Relaxed structures from a DFT study of chd adsorbed on Mo/N-terminated β-Mo2N(001)

They can include metastable forms and reference structures, such as a clean host or a free molecule. Learned potentials proposed many of the starting structures, and made any amorphous part.

A slab (C6H8Mo72N36), relaxed in rev-vdW-DF2 with the first 72 atoms held:
122
Lattice="12.0037 0 0 -3.0009 9.0027 0 0 0 27.5" pbc="T T F"
Mo 1.511 1.5 6
Mo 7.512 1.5 6
Mo -1.49 4.501 6
Mo 4.511 4.501 6
Mo 1.51 7.502 6
Mo 7.512 7.502 6
N 0.01 0 6.094
N 6.012 0 6.094
N 3.011 3.001 6.094
N 9.013 3.001 6.094
N 0.01 6.002 6.094
N 6.012 6.002 6.094
Mo 4.511 1.5 6.189
Mo 10.513 1.5 6.189
Mo 1.511 4.501 6.189
Mo 7.512 4.501 6.189
Mo -1.49 7.502 6.189
Mo 4.511 7.502 6.189
Mo 3.011 0 7.997
Mo 9.013 0 7.997
Mo 0.01 3.001 7.997
Mo 6.012 3.001 7.997
Mo 3.011 6.002 7.997
Mo 9.013 6.002 7.997
N 1.511 1.5 8.091
N 7.512 1.5 8.091
N -1.49 4.501 8.091
N 4.511 4.501 8.091
N 1.51 7.502 8.091
N 7.512 7.502 8.091
Mo 0.01 0 8.185
Mo 6.012 0 8.185
Mo 3.011 3.001 8.185
Mo 9.013 3.001 8.185
Mo 0.01 6.002 8.185
Mo 6.012 6.002 8.185
Mo 4.511 1.5 9.993
Mo 10.513 1.5 9.993
Mo 1.511 4.501 9.993
Mo 7.512 4.501 9.993
Mo -1.49 7.502 9.993
Mo 4.511 7.502 9.993
N 3.011 0 10.088
N 9.013 0 10.088
N 0.01 3.001 10.088
N 6.012 3.001 10.088
N 3.011 6.002 10.088
N 9.013 6.002 10.088
Mo 1.511 1.5 10.182
Mo 7.512 1.5 10.182
Mo -1.49 4.501 10.182
Mo 4.511 4.501 10.182
Mo 1.51 7.502 10.182
Mo 7.512 7.502 10.182
Mo 0.01 0 11.99
Mo 6.012 0 11.99
Mo 3.011 3.001 11.99
Mo 9.013 3.001 11.99
Mo 0.01 6.002 11.99
Mo 6.012 6.002 11.99
N 4.511 1.5 12.084
N 10.513 1.5 12.084
N 1.511 4.501 12.084
N 7.512 4.501 12.084
N -1.49 7.502 12.084
N 4.511 7.502 12.084
Mo 3.011 0 12.178
Mo 9.013 0 12.178
Mo 0.01 3.001 12.178
Mo 6.012 3.001 12.178
Mo 3.011 6.002 12.178
Mo 9.013 6.002 12.178
N 0.003 0.016 14.016
N 0.013 5.991 14.042
N 3.018 2.994 14.061
N 9.007 3.01 14.066
N 6.014 6.008 14.058
Mo 1.51 7.492 14.124
Mo 7.529 7.521 14.137
N 3.007 9.002 14.053
Mo 1.488 1.481 14.164
Mo 7.506 1.51 14.163
Mo -1.478 4.516 14.184
Mo 4.52 4.493 14.161
Mo -1.518 7.495 14.225
Mo 4.54 1.52 14.252
Mo 10.52 1.519 14.271
Mo 1.499 4.482 14.266
Mo 7.486 4.49 14.261
Mo 4.512 7.503 14.258
Mo 6.067 0.029 16.047
Mo 8.996 0.012 15.975
Mo 0.022 3.016 16.012
Mo 6.011 2.998 15.978
Mo 3.029 5.99 15.983
Mo 9.044 6.069 16.023
Mo 3.012 3.024 16.052
Mo 9.007 2.992 16.056
Mo 5.95 5.975 16.055
Mo -0.055 6.072 16.077
Mo -0.018 8.944 16.109
N 1.614 7.484 16.23
N 7.412 7.503 16.243
Mo -2.93 8.89 16.154
N 1.501 1.524 16.279
N 10.502 4.493 16.327
N 7.517 1.531 16.363
N 4.512 4.463 16.362
C -0.759 7.521 17.827
C -2.23 7.552 17.881
H -0.276 6.512 18.092
H 9.255 6.553 18.07
C -0.016 8.669 18.319
C 9.066 8.711 18.388
H 1.02 8.443 18.597
H 0.628 1.783 18.665
H 8.046 8.513 18.729
C 0.796 0.805 19.152
C 2.309 0.575 19.331
H 2.831 1.546 19.367
H 0.336 0.898 20.151
H 2.472 0.11 20.324
